Relaxed surfaces of Mg2Zn3 (R-3m)

Miller indices refer to the conventional cell with roughly a = 5.2 Å, c = 54.1 Å. A slab's termination, or an adsorbate's site, needn't be the most stable one. Unless it was free, the lattice is the bulk crystal's, which may come from another functional.

A (1 1 -2 12) slab (50 Mg and 75 Zn atoms), relaxed in r2SCAN:
125
Lattice="8.9086 0 0 2.9695 20.8449 0 0 0 25.3409" pbc="T T F"
Zn 8.96 5.209 7.443
Zn 1.471 0.288 7.481
Mg 4.481 15.815 7.475
Mg 4.514 6.586 8.048
Mg 5.898 11.395 7.958
Zn 6.749 14.301 8.036
Zn 2.209 14.351 8.029
Mg 5.915 1.573 8.1
Zn 8.182 9.523 8.143
Mg 7.343 17.428 8.058
Mg 10.491 17.377 8.054
Zn 3.01 2.069 8.25
Zn 6.736 4.54 8.204
Zn 2.277 4.607 8.164
Zn 7.448 7.026 8.215
Zn 3.626 9.444 8.175
Zn 2.977 11.833 8.151
Mg 8.946 12.233 8.176
Zn 11.147 20.481 8.22
Zn 6.685 20.465 8.3
Mg 8.967 2.552 8.417
Mg 1.459 7.479 8.388
Mg 4.457 18.583 8.615
Zn 8.922 19.632 9.114
Zn 4.51 3.907 9.194
Zn 5.9 8.789 9.225
Zn 4.495 13.692 9.203
Mg 8.92 14.797 9.654
Mg 1.451 10.138 10.089
Mg 1.472 0.306 10.323
Mg 8.947 5.236 10.28
Zn 2.218 13.064 10.348
Zn 6.692 13.09 10.339
Zn 6.659 3.223 10.433
Zn 3.727 8.166 10.419
Zn 7.417 10.588 10.413
Mg 2.969 16.049 10.356
Mg 5.966 16.035 10.354
Zn 7.414 0.703 10.472
Zn 2.256 3.229 10.485
Zn 2.987 5.681 10.463
Zn 8.159 8.141 10.475
Zn 6.723 19.071 10.462
Zn 11.144 19.061 10.467
Mg 4.451 10.953 10.635
Mg 5.965 6.122 10.729
Mg 4.443 1.183 10.762
Mg 8.925 17.318 10.96
Zn 1.472 7.496 11.535
Zn 8.914 12.463 11.454
Zn 8.935 2.554 11.552
Zn 4.458 18.371 11.583
Mg 4.456 13.495 12.085
Mg 4.448 3.902 12.365
Mg 5.953 8.835 12.379
Mg 8.903 19.846 12.472
Zn 2.199 11.804 12.602
Zn 6.673 11.759 12.631
Zn 2.211 1.891 12.657
Zn 6.656 1.856 12.672
Zn 7.424 4.347 12.67
Zn 3.728 6.802 12.684
Zn 8.191 6.838 12.669
Zn 2.963 9.303 12.658
Mg 7.416 14.762 12.679
Mg 10.401 14.776 12.662
Zn 6.71 17.734 12.739
Zn 11.145 17.779 12.71
Zn 5.946 20.235 12.683
Mg 8.914 9.692 12.869
Mg 1.492 4.791 12.976
Mg 2.956 20.703 12.962
Mg 4.453 16.043 13.256
Zn 4.467 1.198 13.806
Zn 5.912 6.14 13.788
Zn 4.45 11.167 13.758
Zn 8.903 17.075 13.887
Mg 8.892 12.22 14.38
Mg 8.882 2.572 14.612
Mg 1.496 7.511 14.578
Mg 4.458 18.585 14.706
Zn 2.212 0.527 14.922
Zn 6.689 0.552 14.865
Zn 2.952 3.012 14.878
Zn 3.683 5.464 14.856
Zn 8.189 5.47 14.908
Zn 7.434 7.991 14.869
Zn 2.185 10.467 14.879
Zn 6.673 10.477 14.874
Zn 10.4 18.95 14.928
Mg 4.467 8.387 15.018
Mg 2.943 13.504 14.987
Mg 5.94 13.489 14.984
Zn 11.125 16.448 15.002
Zn 6.691 16.474 14.993
Mg 5.901 3.457 15.061
Mg 7.458 19.4 15.252
Mg 8.897 14.741 15.687
Zn 1.429 4.786 16.147
Zn 4.413 15.846 16.138
Zn 3.008 20.749 16.116
Zn 8.895 9.907 16.227
Mg 4.451 10.956 16.725
Mg 5.88 6.141 16.924
Mg 4.48 1.215 16.953
Zn 2.223 9.073 17.041
Zn 7.4 1.667 17.126
Zn 8.111 4.153 17.137
Zn 2.929 6.625 17.091
Zn 6.67 9.057 17.121
Zn 3.662 4.086 17.177
Mg 8.933 7.121 17.24
Mg 8.871 17.305 17.164
Zn 5.932 17.705 17.19
Zn 9.635 20.015 17.198
Zn 5.283 20.094 17.166
Mg 1.426 2.107 17.293
Mg 10.474 12.11 17.283
Mg 7.326 12.161 17.287
Zn 6.699 15.187 17.311
Zn 11.069 15.237 17.305
Mg 3.01 18.143 17.383
Zn 5.888 3.485 17.898
Zn 4.468 8.406 17.86
Mg 4.428 13.723 17.865

A (01-12) slab (30 Mg and 45 Zn atoms), relaxed in r2SCAN:
75
Lattice="5.1434 0 0 0 18.3715 0 0 0 27.2366" pbc="T T F"
Mg 0 14.224 7.201
Zn 2.572 15.806 7.272
Zn 1.257 11.509 7.437
Zn 3.886 11.509 7.437
Mg 2.572 8.927 7.692
Mg 0 17.325 7.699
Zn 2.572 13.498 8.439
Mg 0 4.082 8.537
Zn 2.572 5.94 8.594
Zn 1.238 1.468 8.742
Zn 3.905 1.468 8.742
Mg 0 7.036 8.806
Zn 2.572 17.669 9.085
Mg 0 9.857 9.447
Zn 1.284 15.437 9.64
Zn 3.859 15.437 9.64
Zn 2.572 3.471 9.718
Zn 2.572 11.145 9.712
Mg 0 12.78 9.944
Mg 2.572 8.244 10.615
Mg 0 17.919 10.754
Zn 1.285 5.455 10.916
Zn 3.858 5.455 10.916
Zn 2.572 1.116 11.003
Mg 0 2.662 11.252
Mg 2.572 13.522 11.585
Zn 0 15.086 11.811
Zn 1.292 10.748 11.887
Zn 3.851 10.748 11.887
Mg 0 7.975 12.131
Mg 2.572 16.655 12.063
Mg 2.572 3.434 12.844
Zn 0 12.751 12.977
Zn 0 5.09 13.106
Zn 1.307 0.762 13.171
Zn 3.836 0.762 13.171
Mg 2.572 6.356 13.348
Zn 0 16.932 13.618
Mg 2.572 9.136 13.889
Zn 0 10.401 14.131
Zn 1.307 14.729 14.065
Zn 3.836 14.729 14.065
Zn 0 2.74 14.259
Mg 2.572 12.057 14.392
Mg 0 7.517 15.106
Mg 2.572 17.208 15.173
Zn 1.292 4.744 15.35
Zn 3.851 4.744 15.35
Zn 0 0.406 15.425
Mg 2.572 1.969 15.652
Mg 0 12.83 15.985
Zn 2.572 14.376 16.234
Zn 1.285 10.036 16.32
Zn 3.858 10.036 16.32
Mg 0 15.944 16.483
Mg 2.572 7.248 16.621
Mg 0 2.711 17.292
Zn 2.572 4.347 17.525
Zn 2.572 12.02 17.519
Zn 1.284 0.054 17.597
Zn 3.859 0.054 17.597
Mg 0 5.634 17.79
Zn 2.572 16.194 18.152
Mg 0 8.455 18.43
Zn 1.238 14.023 18.495
Zn 3.905 14.023 18.495
Zn 2.572 9.552 18.642
Mg 0 11.41 18.699
Zn 2.572 1.993 18.798
Mg 2.572 6.565 19.544
Mg 0 16.538 19.538
Zn 1.257 3.983 19.8
Zn 3.886 3.983 19.8
Mg 0 1.268 20.036
Zn 2.572 18.057 19.964

A (0001) slab (10 Mg and 15 Zn atoms), relaxed in r2SCAN with the first 12 atoms held:
25
Lattice="5.1434 0 0 -2.5717 4.4543 0 0 0 31.0446" pbc="T T F"
Mg 2.572 1.485 11.544
Zn 0 2.97 12.012
Mg 0 0 12.538
Zn 2.572 0.024 14.132
Zn 1.307 2.215 14.132
Zn 3.836 2.215 14.132
Mg 0 0 15.709
Zn 0 2.97 16.233
Mg 2.572 1.485 16.758
Zn 0 1.46 18.335
Zn -1.307 3.724 18.335
Zn 1.307 3.724 18.335
Mg 0 0 7.359
Mg 0 2.97 7.356
Mg 2.572 1.485 8.33
Zn 0 1.471 9.891
Zn -1.298 3.719 9.891
Zn 1.298 3.719 9.891
Mg 2.572 1.485 19.941
Zn 0 2.97 20.464
Mg 0 0 20.914
Zn 2.572 0.012 22.636
Zn 1.296 2.221 22.636
Zn 3.847 2.221 22.636
Mg 0 0 23.802

A (10-14) slab (30 Mg and 45 Zn atoms), relaxed in r2SCAN:
75
Lattice="5.1434 0 0 0 19.0779 0 0 0 25.6131" pbc="T T F"
Mg 0 4.647 7.102
Zn 1.241 16.687 7.149
Zn 3.903 16.687 7.149
Zn 1.287 2.055 7.226
Zn 3.856 2.055 7.226
Zn 2.572 18.924 7.204
Mg 2.572 9.596 7.31
Mg 0 14.023 7.351
Zn 0 8.011 7.603
Zn 2.572 12.376 7.654
Mg 2.572 6.769 7.957
Mg 0 10.988 8.301
Zn 2.572 14.855 8.403
Mg 0 18.881 8.652
Mg 2.572 4.034 8.936
Zn 2.572 17.361 9.325
Zn 0 2.783 9.381
Zn 1.27 8.63 9.832
Zn 3.874 8.63 9.832
Mg 0 15.893 9.796
Mg 2.572 1.215 9.928
Mg 0 5.866 9.855
Zn 2.572 10.923 9.922
Zn 1.279 13.171 9.924
Zn 3.864 13.171 9.924
Mg 2.572 6.313 11.364
Mg 0 10.93 11.439
Zn 1.3 18.075 11.402
Zn 3.843 18.075 11.402
Zn 0 1.241 11.48
Zn 1.299 3.529 11.508
Zn 3.844 3.529 11.508
Mg 2.572 15.334 11.545
Zn 2.572 9.322 11.995
Zn 0 13.835 12.03
Mg 0 8.115 12.379
Mg 2.572 12.336 12.561
Zn 0 16.305 12.807
Mg 2.572 1.195 13.052
Mg 0 5.416 13.234
Zn 2.572 4.21 13.618
Zn 0 18.775 13.583
Zn 1.299 10.003 14.105
Zn 3.844 10.003 14.105
Zn 0 12.29 14.133
Mg 2.572 17.275 14.068
Mg 0 2.601 14.174
Mg 2.572 7.218 14.249
Zn 1.3 14.535 14.211
Zn 3.843 14.535 14.211
Zn 1.279 0.36 15.689
Zn 3.864 0.36 15.689
Zn 2.572 2.608 15.691
Mg 2.572 12.316 15.685
Zn 1.27 4.901 15.781
Zn 3.874 4.901 15.781
Mg 0 7.665 15.758
Mg 0 16.716 15.817
Zn 0 10.748 16.232
Zn 2.572 15.249 16.289
Mg 2.572 9.497 16.677
Mg 0 13.728 16.961
Zn 2.572 17.754 17.21
Mg 0 2.543 17.312
Mg 2.572 6.762 17.657
Zn 2.572 1.156 17.959
Zn 0 5.521 18.01
Mg 2.572 3.936 18.303
Mg 0 18.587 18.262
Zn 1.287 11.476 18.387
Zn 3.856 11.476 18.387
Zn 2.572 13.685 18.409
Mg 0 8.885 18.511
Zn 1.241 15.922 18.464
Zn 3.903 15.922 18.464

A (1 1 -2 12) slab (50 Mg and 75 Zn atoms), relaxed in r2SCAN:
125
Lattice="8.9086 0 0 2.9695 20.8449 0 0 0 25.6663" pbc="T T F"
Zn 7.384 1.889 7.486
Mg 1.527 7.697 7.651
Zn 10.359 13.017 7.66
Mg 2.907 3.28 8.115
Zn 5.153 1.255 8.209
Zn 8.883 3.742 8.235
Zn 3.776 6.162 8.19
Zn 8.142 6.286 8.223
Mg 4.365 9.317 8.229
Mg 7.509 9.257 8.238
Mg 4.509 19.16 8.189
Zn 0.705 1.27 8.293
Mg 5.918 14.305 8.284
Zn 11.122 17.341 8.349
Mg 5.959 4.113 8.369
Zn 8.17 12.332 8.421
Zn 2.966 14.835 8.364
Zn 6.771 17.186 8.417
Zn 7.375 19.574 8.436
Zn 3.7 12.367 8.484
Mg 10.378 20.098 8.533
Mg 8.946 15.262 8.589
Mg 10.391 10.454 8.798
Zn 2.919 0.648 9.296
Zn 1.508 5.513 9.321
Zn 5.933 11.52 9.299
Zn 4.495 16.555 9.46
Mg 5.941 6.673 9.823
Mg 7.391 1.97 10.35
Mg 8.935 17.916 10.294
Zn 4.466 2.42 10.511
Zn 3.715 4.935 10.482
Zn 8.155 4.926 10.504
Mg 2.993 7.889 10.513
Mg 8.908 7.923 10.543
Mg 10.365 12.998 10.517
Zn 3.748 10.946 10.645
Zn 6.657 15.893 10.635
Zn 2.986 18.363 10.627
Zn 3.751 20.838 10.555
Zn 8.16 20.801 10.577
Zn 8.163 10.913 10.67
Zn 7.404 13.381 10.679
Zn 11.135 15.918 10.652
Mg 1.465 2.816 10.762
Mg 5.947 18.783 10.91
Mg 4.431 13.879 10.95
Mg 5.946 9.185 11.142
Zn 5.944 4.318 11.609
Zn 8.925 15.244 11.726
Zn 10.382 20.171 11.673
Zn 1.487 10.212 11.753
Mg 1.476 5.348 12.228
Mg 2.983 0.683 12.482
Mg 4.458 16.571 12.581
Zn 3.704 3.584 12.748
Mg 5.944 11.711 12.651
Zn 8.911 1.146 12.792
Zn 8.142 3.651 12.752
Mg 4.443 6.617 12.828
Mg 7.435 6.613 12.838
Zn 2.193 14.578 12.833
Zn 7.424 17.038 12.833
Zn 3.746 19.498 12.833
Zn 8.182 19.526 12.78
Zn 3.736 9.58 12.915
Zn 8.174 9.646 12.918
Zn 2.967 12.084 12.874
Zn 6.666 14.549 12.886
Mg 5.934 1.519 13.015
Mg 10.39 17.504 13.086
Mg 8.895 12.547 13.184
Mg 1.494 7.882 13.438
Zn 1.482 3.019 13.913
Zn 5.922 18.831 13.94
Zn 4.465 13.904 13.993
Zn 5.934 8.912 14.057
Mg 5.932 4.045 14.524
Mg 10.416 20.197 14.716
Mg 8.9 15.292 14.757
Mg 1.504 10.414 14.904
Zn 3.715 2.317 14.997
Zn 8.13 2.284 15.022
Zn 2.953 15.713 15.039
Zn 3.712 18.157 15.014
Zn 8.19 18.182 15.031
Zn 7.444 20.694 14.988
Mg 1.513 0.232 15.149
Mg 2.97 5.307 15.124
Zn 2.188 13.237 15.111
Zn 6.688 13.275 15.09
Mg 8.885 5.341 15.154
Zn 3.723 8.304 15.162
Zn 8.163 8.295 15.184
Zn 7.412 10.81 15.155
Mg 4.487 11.261 15.317
Mg 5.913 16.159 15.372
Mg 5.937 6.557 15.843
Zn 10.353 17.52 16.206
Zn 1.461 7.718 16.346
Zn 5.945 1.71 16.367
Zn 8.959 12.582 16.371
Mg 1.487 2.777 16.869
Mg 4.47 13.978 17.133
Mg 5.901 18.813 17.077
Zn 3.708 0.898 17.246
Zn 8.178 0.863 17.183
Zn 7.472 14.501 17.231
Zn 8.077 16.889 17.25
Mg 5.919 9.118 17.297
Zn 3.726 16.734 17.317
Zn 2.973 19.24 17.302
Mg 7.513 3.913 17.438
Mg 4.369 3.973 17.428
Zn 3.736 6.944 17.443
Zn 2.995 9.489 17.431
Zn 2.264 11.96 17.373
Mg 8.93 19.77 17.382
Zn 8.102 7.068 17.476
Zn 6.725 11.976 17.457
Mg 10.339 14.915 17.478
Mg 8.971 9.951 17.551
Zn 1.519 0.213 18.006
Mg 1.443 5.534 18.015
Zn 4.494 11.342 18.18

A (10-11) slab (30 Mg and 45 Zn atoms), relaxed in r2SCAN with the first 27 atoms held:
75
Lattice="5.1434 0 0 -2.5717 18.1906 0 0 0 27.2127" pbc="T T F"
Mg 0 4.916 11.174
Mg 2.572 17.91 11.599
Zn 0 16.337 11.704
Mg 2.572 14.75 11.858
Zn 1.265 2.396 12.113
Zn 3.879 2.396 12.113
Mg 2.572 9.39 12.297
Zn 2.572 4.571 12.692
Zn -1.297 12.144 12.81
Zn 1.297 12.144 12.81
Zn 2.572 0.364 13.036
Zn 1.275 6.774 13.263
Zn 3.869 6.774 13.263
Zn 0 14.347 13.381
Mg 0 9.528 13.776
Zn -1.307 16.521 13.96
Zn 1.307 16.521 13.96
Mg 0 4.168 14.215
Zn 2.572 2.581 14.369
Mg 0 1.007 14.473
Mg 2.572 14.002 14.899
Zn 0 12.328 15.049
Mg 2.572 11.05 15.141
Mg 2.572 8.232 15.372
Zn 0 6.954 15.463
Mg 2.572 5.28 15.613
Mg 2.572 0.083 16.039
Zn 2.572 15.951 7.148
Mg 0 17.549 7.218
Mg -0.004 14.381 7.44
Zn 1.329 2.058 7.673
Zn 3.812 2.056 7.67
Mg 0 9.074 7.881
Zn -0.002 4.27 8.237
Zn -1.259 11.686 8.305
Zn 1.255 11.684 8.31
Zn 2.57 18.172 8.487
Zn 1.28 6.497 8.678
Zn 3.864 6.493 8.677
Zn 2.565 13.898 8.73
Mg 2.57 9.129 9.293
Zn -1.286 16.124 9.52
Zn 1.283 16.121 9.517
Mg 2.57 3.892 9.585
Zn 0.002 2.227 9.924
Mg 2.571 0.671 10.025
Mg 0.001 13.615 10.428
Zn 2.572 11.949 10.599
Mg 0.001 10.684 10.741
Mg 0 7.86 10.93
Zn 2.572 6.559 10.983
Zn 2.573 16.704 16.157
Mg -0.001 15.133 16.267
Zn 1.295 2.74 16.565
Zn 3.848 2.737 16.565
Mg 0 9.772 16.859
Zn 0 4.915 17.094
Zn -1.28 12.498 17.261
Zn 1.281 12.489 17.262
Zn 0 0.732 17.654
Zn 1.3 7.143 17.697
Zn 3.842 7.135 17.697
Zn 2.577 14.73 17.903
Zn -1.231 16.874 18.431
Zn 1.238 16.872 18.438
Mg 2.572 4.462 18.649
Mg 2.568 9.865 18.71
Mg 2.573 1.32 18.871
Zn -0.002 2.967 18.958
Mg 0.004 14.387 19.246
Zn 2.569 12.713 19.561
Mg -0.003 11.459 19.718
Mg 0 5.584 19.935
Mg -0.002 8.479 19.933
Zn 2.569 7.086 19.951

A (1 1 -2 15) slab (50 Mg and 75 Zn atoms), relaxed in r2SCAN with the first 51 atoms held:
125
Lattice="8.9086 0 0 -1.4848 22.2268 0 0 0 25.8856" pbc="T T F"
Zn 1.485 22.138 10.845
Mg 1.485 4.413 10.885
Zn 3.724 2.381 10.995
Zn 8.178 2.356 11.029
Mg 5.939 0.338 11.148
Mg 0 9.127 11.076
Zn 7.424 4.842 11.19
Zn 2.221 7.332 11.393
Zn 6.675 7.345 11.375
Zn -0.013 13.966 11.355
Mg 4.454 5.224 11.46
Zn 7.448 18.936 11.727
Mg 2.97 10.273 11.889
Mg 5.939 10.287 11.899
Zn 1.46 1.625 12.061
Mg 4.454 15.337 12.328
Zn 0.013 6.594 12.433
Zn 2.233 13.216 12.413
Zn 6.688 13.229 12.395
Zn 1.485 15.719 12.598
Mg 2.97 20.222 12.64
Mg 0 11.433 12.712
Zn 0.73 18.204 12.759
Zn 5.184 18.18 12.793
Mg 7.424 16.148 12.903
Zn 5.939 20.65 12.943
Mg 5.939 2.925 12.983
Zn 3.724 0.869 13.127
Zn 8.178 0.893 13.092
Mg 4.454 7.639 13.174
Mg 0 21.077 13.246
Zn 2.97 3.354 13.287
Zn 6.675 5.844 13.49
Zn 2.221 5.857 13.472
Zn 4.442 12.478 13.453
Mg 0 3.736 13.558
Zn 2.994 17.448 13.825
Mg 1.485 8.799 13.996
Mg 7.424 8.786 13.987
Zn 5.915 0.137 14.158
Mg 0 13.849 14.425
Zn 4.467 5.107 14.53
Zn 2.233 11.741 14.493
Zn 6.688 11.728 14.511
Zn 5.939 14.231 14.696
Mg 7.424 18.734 14.737
Mg 4.454 9.946 14.809
Zn 0.73 16.692 14.891
Zn 5.184 16.716 14.856
Mg 2.97 14.66 15
Zn 1.485 19.162 15.04
Zn -0.035 17.039 7.454
Mg 2.963 13.641 7.754
Mg 5.903 13.606 7.798
Zn 1.436 4.621 8.097
Zn 2.198 16.374 8.228
Zn 6.674 16.373 8.17
Mg 4.421 18.354 8.188
Zn 1.466 18.835 8.303
Mg -0.003 14.326 8.392
Mg 4.491 0.944 8.488
Zn 5.283 21.196 8.543
Zn 0.714 21.331 8.487
Mg 7.469 19.23 8.564
Zn 7.378 1.352 8.772
Zn 8.122 3.897 8.794
Mg 4.5 10.536 8.767
Mg 1.459 1.845 8.905
Zn 3.666 3.899 8.875
Mg 5.874 5.924 8.871
Zn 2.953 6.379 9.044
Mg 0.015 6.773 9.24
Zn 4.426 15.611 9.15
Zn 6.748 8.87 9.287
Zn 2.206 8.96 9.361
Zn 3.009 20.455 9.544
Mg 1.532 11.789 9.704
Mg 7.388 11.809 9.731
Zn 5.882 3.171 9.83
Zn 4.486 8.089 10.233
Zn 2.247 14.757 10.297
Zn 6.676 14.75 10.327
Mg -0.022 16.811 10.295
Mg 4.45 12.918 10.547
Zn 5.94 17.226 10.515
Mg 7.454 21.735 10.487
Zn 5.198 19.731 10.65
Zn 0.732 19.709 10.676
Mg 2.955 17.671 10.813
Mg 1.505 1.378 15.031
Zn 2.228 21.588 15.194
Zn 6.693 21.574 15.234
Zn 7.395 1.841 15.321
Mg 0.004 6.148 15.397
Mg 4.426 19.57 15.402
Mg 4.472 2.232 15.568
Zn 2.194 4.343 15.641
Zn 6.715 4.368 15.646
Zn -0.022 11.058 15.601
Zn 7.482 15.904 16.062
Mg 2.912 7.245 16.2
Mg 6.01 7.206 16.198
Zn -0.036 20.836 16.357
Zn 2.268 10.137 16.538
Zn 0.03 3.445 16.622
Zn 6.603 10.232 16.598
Mg 4.437 12.306 16.655
Mg -0.038 8.694 16.943
Zn 1.513 12.7 16.867
Mg 7.488 13.165 17.014
Zn 0.791 15.185 17.021
Mg 3.003 17.223 16.982
Zn 5.234 15.193 17.099
Zn 5.987 17.724 17.117
Zn 6.594 20.112 17.337
Mg 4.407 22.071 17.328
Mg 4.468 4.674 17.443
Mg -0.036 18.127 17.392
Zn 2.265 19.975 17.383
Zn 3.01 0.234 17.582
Zn 2.246 2.668 17.552
Mg 0.032 0.758 17.687
Zn 6.692 2.691 17.651
Zn 3.023 14.464 17.804
Zn 4.486 2.066 18.396

A (1 0 -1 13) slab (40 Mg and 60 Zn atoms), relaxed in r2SCAN:
100
Lattice="5.1434 0 0 -2.5717 26.4812 0 0 0 26.2387" pbc="T T F"
Mg -0.001 15.677 7.376
Mg -0.004 3.397 7.557
Zn -1.288 18.258 7.584
Zn 1.289 18.259 7.586
Zn 1.288 5.992 7.734
Zn 3.85 5.991 7.735
Mg 2.573 20.902 7.888
Mg 2.571 8.652 8.033
Zn -0.002 12.673 8.146
Mg 0.002 22.697 8.093
Zn -0.003 0.426 8.232
Zn -0.01 10.272 8.497
Zn 2.572 16.314 8.483
Zn 2.57 4.041 8.649
Mg -0.002 26.165 8.638
Mg 2.57 24.074 8.764
Zn 0 19.986 8.887
Zn -0.004 7.765 8.976
Mg 2.568 11.688 9.055
Zn -1.281 14.356 9.506
Zn 1.281 14.356 9.503
Zn 1.287 2.067 9.702
Zn 3.852 2.064 9.704
Mg 0.001 17.098 10.016
Mg -0.002 4.927 10.123
Mg 2.573 18.895 10.204
Mg 2.571 6.651 10.37
Zn -1.297 21.594 10.463
Zn 1.299 21.594 10.462
Zn 1.297 9.347 10.627
Zn 3.84 9.344 10.63
Mg 0 24.164 10.898
Mg -0.001 12.026 10.977
Mg 2.571 26.165 11.001
Zn 2.572 16.015 11.111
Zn 2.571 3.74 11.276
Zn 2.571 13.491 11.575
Zn 0.004 19.617 11.558
Zn -0.002 7.373 11.717
Zn 2.572 23.271 11.846
Mg 2.571 0.798 12.056
Zn 2.569 10.947 12.094
Mg -0.001 2.879 12.156
Mg 0 14.924 12.225
Zn -1.307 17.627 12.606
Zn 1.31 17.625 12.609
Zn 1.297 5.359 12.82
Zn 3.845 5.36 12.818
Mg 2.573 20.348 12.942
Mg 2.569 8.104 13.098
Mg 0.002 22.132 13.141
Mg -0.001 9.887 13.296
Zn -1.273 24.875 13.421
Zn 1.275 24.876 13.419
Zn 1.262 12.611 13.629
Zn 3.879 12.609 13.633
Mg 2.571 15.312 14.013
Mg 0.001 0.876 14.083
Zn 0.003 19.289 14.145
Mg 2.572 2.956 14.183
Zn 0 6.965 14.392
Zn 2.574 22.863 14.522
Zn 2.568 10.619 14.681
Zn 0.001 16.745 14.663
Zn 2.572 0.014 14.962
Zn 0 14.22 15.128
Mg 0.001 4.071 15.238
Mg 2.571 6.072 15.341
Mg 2.573 18.21 15.262
Zn -1.268 20.891 15.609
Zn 1.275 20.889 15.611
Zn 1.272 8.642 15.777
Zn 3.868 8.642 15.776
Mg 0.001 23.584 15.869
Mg -0.001 11.341 16.034
Mg 2.574 25.309 16.115
Mg 2.57 13.138 16.223
Zn 1.291 1.691 16.534
Zn 3.857 1.688 16.536
Zn -1.291 15.879 16.733
Zn 1.291 15.88 16.735
Mg 0.004 18.547 17.184
Zn 2.576 22.47 17.263
Zn 2.572 10.249 17.351
Mg 0.002 6.162 17.474
Mg 2.574 4.071 17.601
Zn 0.002 26.194 17.59
Zn 2.582 19.964 17.742
Zn -0.001 13.922 17.755
Zn 0.003 3.328 18.006
Mg 2.57 7.539 18.145
Zn 2.574 17.563 18.093
Mg 0.001 21.584 18.206
Mg -0.001 9.334 18.351
Zn -1.278 24.244 18.504
Zn 1.284 24.244 18.505
Mg 0.004 0.358 18.682
Zn 1.283 11.977 18.653
Zn 3.86 11.977 18.655
Mg 2.573 14.559 18.863

A (1 0 -1 19) slab (50 Mg and 75 Zn atoms), relaxed in r2SCAN:
125
Lattice="5.1434 0 0 -2.5717 33.5339 0 0 0 26.2392" pbc="T T F"
Zn -0.002 2.633 7.43
Zn 2.571 16.281 7.584
Zn -0.003 32.149 7.629
Mg -0.002 12.251 8.003
Mg 0 15.681 8.004
Mg 2.57 10.456 8.113
Mg 2.571 28.213 8.081
Mg -0.002 5.243 8.167
Zn 1.294 7.837 8.227
Zn 3.845 7.837 8.228
Zn -1.294 25.536 8.191
Zn 1.293 25.537 8.191
Mg 2.57 20.968 8.296
Mg 0 22.906 8.284
Zn -0.004 29.842 8.272
Zn 1.287 0.59 8.441
Zn 3.853 0.588 8.441
Mg 2.569 3.269 8.378
Zn -1.29 18.234 8.493
Zn 1.289 18.233 8.494
Mg 2.57 13.644 8.554
Mg 2.57 31.377 8.589
Zn -0.001 27.464 9.149
Zn -0.003 9.733 9.258
Zn 2.571 23.658 9.286
Zn 2.569 5.995 9.409
Zn 0 20.208 9.42
Zn -0.001 2.301 9.98
Mg 2.571 16.099 10.408
Zn 1.298 11.584 10.538
Zn 3.842 11.584 10.536
Zn -1.298 29.305 10.521
Zn 1.296 29.306 10.519
Mg 0 32.003 10.47
Mg -0.001 14.179 10.593
Mg 2.571 8.835 10.716
Mg 2.571 19.431 10.742
Mg 0 24.769 10.693
Mg 2.572 26.578 10.682
Zn 2.572 33.475 10.748
Mg -0.001 6.99 10.774
Zn 1.264 4.274 10.868
Zn 3.878 4.274 10.867
Zn -1.273 21.95 10.854
Zn 1.273 21.95 10.853
Mg 2.571 1.524 11.097
Mg 0 17.394 11.104
Zn 2.571 13.438 11.693
Zn 2.572 31.107 11.733
Zn -0.001 9.787 11.902
Zn 0 27.505 11.861
Zn 2.572 23.869 12.013
Zn 2.571 6.156 12.096
Mg 0 19.901 12.711
Mg 0 2.191 12.835
Zn 1.273 15.311 12.965
Zn 3.869 15.311 12.965
Zn -1.262 33.019 12.959
Zn 1.262 33.018 12.96
Zn 2.572 3.747 13.12
Mg 0 12.545 13.117
Mg 2.572 17.883 13.108
Mg 0 23.145 13.131
Mg 2.572 28.483 13.122
Mg 0 30.277 13.082
Mg 2.572 10.752 13.157
Zn 1.309 8.01 13.279
Zn 3.833 8.01 13.28
Zn -1.297 25.717 13.274
Zn 1.298 25.717 13.274
Mg 0 5.303 13.404
Mg 2.571 21.127 13.528
Zn 2.572 1.338 14.144
Zn 0 17.159 14.226
Zn 2.573 31.241 14.337
Zn 2.572 13.523 14.378
Zn 0 9.921 14.506
Zn 0.001 27.591 14.546
Mg 2.572 5.97 15.142
Mg 2.572 23.634 15.136
Zn 1.266 3.22 15.372
Zn 3.879 3.221 15.371
Zn -1.298 19.078 15.385
Zn 1.299 19.078 15.386
Mg 0.001 0.504 15.465
Zn 0 7.553 15.491
Mg 2.572 16.259 15.546
Mg 0.001 21.597 15.498
Mg 0.001 32.193 15.523
Mg 0 14.451 15.557
Mg 2.573 26.849 15.646
Zn 1.275 11.722 15.72
Zn 3.87 11.723 15.719
Zn -1.271 29.444 15.703
Zn 1.274 29.444 15.701
Mg 2.572 9.025 15.769
Mg 0.001 24.929 15.831
Zn 0.001 5.193 16.26
Zn 2.574 1.5 16.83
Zn 2.572 20.82 16.819
Zn 0.001 17.37 16.953
Zn 2.574 31.295 16.981
Zn 2.573 13.564 17.09
Mg 0.002 9.651 17.65
Zn -1.282 22.795 17.747
Zn 1.283 22.795 17.745
Mg 0.002 27.384 17.685
Zn 1.29 6.906 17.798
Zn 3.856 6.905 17.799
Mg 2.574 4.225 17.862
Mg 0.001 20.06 17.943
Zn 2.575 11.187 17.967
Zn 1.278 15.491 18.048
Zn 3.866 15.492 18.049
Mg 2.572 18.122 17.955
Zn -1.273 33.192 18.011
Zn 1.277 33.191 18.013
Mg 0.002 2.252 18.073
Mg 0.002 30.572 18.126
Mg 0.001 12.816 18.158
Mg 2.572 25.347 18.236
Mg 2.573 28.777 18.236
Zn 2.575 8.879 18.61
Zn 0.001 24.747 18.655
Zn 0.002 4.862 18.809
